Relaxed structures: P21/c MoO2(010) on Fd-3m LaRu2(111)

1 cell of MoO2(010) on 1 of LaRu2(111), with [101] along [10-1]; the film is strained by −1.9% and −4.0% in the plane and +3.5% along its normal. The learned potential PET-MAD placed the film on the substrate, for up to three pairs of terminations. DFT then relaxed up to 6 Å on each side of the interface, with the rest of the substrate held and the rest of the film rigid, and the same atoms of each slab alone.

The interface (6 La, 10 Mo, 20 O and 12 Ru atoms), relaxed in r2SCAN+rVV10:
48
Lattice="5.4147 0 0 -2.7073 4.6892 0 0 0 40.32" pbc="T T F"
La 2.704 4.685 7.046
Ru 2.702 0.001 8.557
Ru 1.372 2.322 8.554
Ru 4.055 2.333 8.558
La 2.695 4.685 10.3
Ru -0.011 3.122 10.741
La 2.7 1.561 11.379
Ru 0 1.563 13.016
Ru -1.354 3.908 13.016
Ru 1.354 3.908 13.016
La 2.752 1.496 14.668
Ru -2.626 4.558 15.146
La 0.158 3.134 15.786
Ru 3.017 3.289 17.337
Ru 4.241 1.067 17.455
Ru 1.294 0.743 17.668
Ru 2.87 1.374 19.434
La 0.351 3.221 19.409
O -0.778 1.939 20.964
O 1.96 2.436 21.011
Mo 0.758 1.05 21.965
Mo 3.133 1.136 22.055
O 1.895 4.67 22.807
O -0.746 4.501 22.904
O 0.606 2.203 23.44
O 3.245 2.374 23.556
Mo 1.785 3.477 24.435
Mo -0.641 3.342 24.512
O -2.101 4.459 25.39
O 0.533 4.591 25.494
O 1.891 2.257 25.946
O -0.75 2.104 26.037
Mo 0.712 1.008 26.941
Mo 3.146 1.143 27.003
O 4.606 0.073 27.968
O -0.75 4.636 28.051
O 0.612 2.274 28.441
O 3.252 2.401 28.556
Mo 1.794 3.485 29.434
Mo -0.639 3.386 29.494
O -2.094 4.453 30.516
O 0.546 4.582 30.573
O -0.755 2.199 31.138
O 1.885 2.297 31.068
Mo 0.639 1.009 31.911
Mo 3.178 1.098 31.979
O 4.631 0.546 33.105
O 1.884 0.926 33.354

The slab of Fd-3m LaRu2(111) alone (6 La and 12 Ru atoms), relaxed in r2SCAN+rVV10:
18
Lattice="5.4147 0 0 -2.7073 4.6892 0 0 0 25.6" pbc="T T F"
La 2.704 4.685 6.635
Ru 2.702 0.001 8.146
Ru 1.372 2.322 8.143
Ru 4.055 2.333 8.146
La 2.695 4.685 9.888
Ru -0.011 3.122 10.33
La 2.7 1.561 10.967
Ru 0 1.563 12.605
Ru -1.354 3.908 12.605
Ru 1.354 3.908 12.605
La 2.727 1.541 14.3
Ru -2.669 4.648 14.714
La 0.014 3.103 15.387
Ru 1.26 0.705 17.124
Ru 4.179 0.701 17.123
Ru 2.716 3.24 17.126
Ru 2.723 1.55 18.84
La 0.001 3.116 18.842

The strained slab of P21/c MoO2(010) alone (10 Mo and 20 O atoms), relaxed in r2SCAN+rVV10:
30
Lattice="5.4147 0 0 -2.7073 4.6892 0 0 0 25.92" pbc="T T F"
O -0.743 1.457 6.745
O 2.007 1.454 6.741
Mo 0.635 1.017 8.015
Mo 3.333 1.109 8.081
O -0.683 4.461 8.71
O 1.941 4.451 8.651
O 0.635 2.171 9.44
O 3.334 2.34 9.495
Mo 1.827 3.462 10.442
Mo -0.582 3.39 10.487
O -2.048 4.489 11.34
O 0.594 4.641 11.442
O 1.952 2.278 11.921
O -0.682 2.15 11.999
Mo 0.773 1.037 12.922
Mo 3.208 1.172 12.985
O 4.668 0.102 13.949
O -0.689 4.665 14.032
O 0.674 2.303 14.423
O 3.314 2.431 14.537
Mo 1.856 3.514 15.415
Mo -0.577 3.416 15.475
O -2.032 4.482 16.497
O 0.608 4.611 16.555
O 1.947 2.327 17.049
O -0.694 2.228 17.119
Mo 0.7 1.039 17.892
Mo 3.24 1.127 17.96
O 4.692 0.576 19.086
O 1.946 0.956 19.335

The interface (6 La, 10 Mo, 20 O and 12 Ru atoms), relaxed in r2SCAN+rVV10:
48
Lattice="5.4147 0 0 -2.7073 4.6892 0 0 0 40.32" pbc="T T F"
La 2.712 1.558 6.535
Ru 0.021 3.115 6.562
Ru -0.003 1.444 8.309
Ru -1.438 3.952 8.316
Ru 1.453 3.965 8.316
La 2.705 1.56 9.992
Ru 2.707 4.682 10.687
La -0.001 3.12 11.08
Ru 1.354 0.781 12.805
Ru 4.061 0.781 12.805
Ru 2.707 3.126 12.805
La 0.04 3.13 14.426
Ru 2.773 1.564 15.007
La 2.71 4.67 15.609
Ru 3.669 2.101 17.168
Ru 1.09 2.377 17.237
Ru -0.106 4.465 17.292
La -2.628 4.663 19.133
O 2.481 3.075 20.875
O 1.286 0.572 21.049
Mo 2.652 1.564 22.166
Mo -1.654 3.677 22.282
O 0.107 4.343 23.014
O -1.123 1.99 23.189
O 1.566 1.996 23.626
O 2.775 4.335 23.722
Mo -0.029 1.485 24.727
Mo 1.068 3.647 24.659
O 3.701 0.758 25.621
O -0.513 3.117 25.722
O 2.192 3.121 26.149
O 0.998 0.756 26.248
Mo 2.67 1.481 27.164
Mo -1.644 3.657 27.226
O 0.012 4.386 28.191
O 4.212 2.029 28.274
O 1.524 2.028 28.664
O 2.733 4.378 28.779
Mo -0.065 1.501 29.717
Mo 1.066 3.658 29.657
O 3.698 0.774 30.739
O -0.508 3.125 30.796
O 2.14 3.142 31.291
O 0.905 0.806 31.361
Mo 2.632 1.419 32.134
Mo -1.59 3.662 32.202
O -0.385 4.645 33.328
O 3.326 2.456 33.577
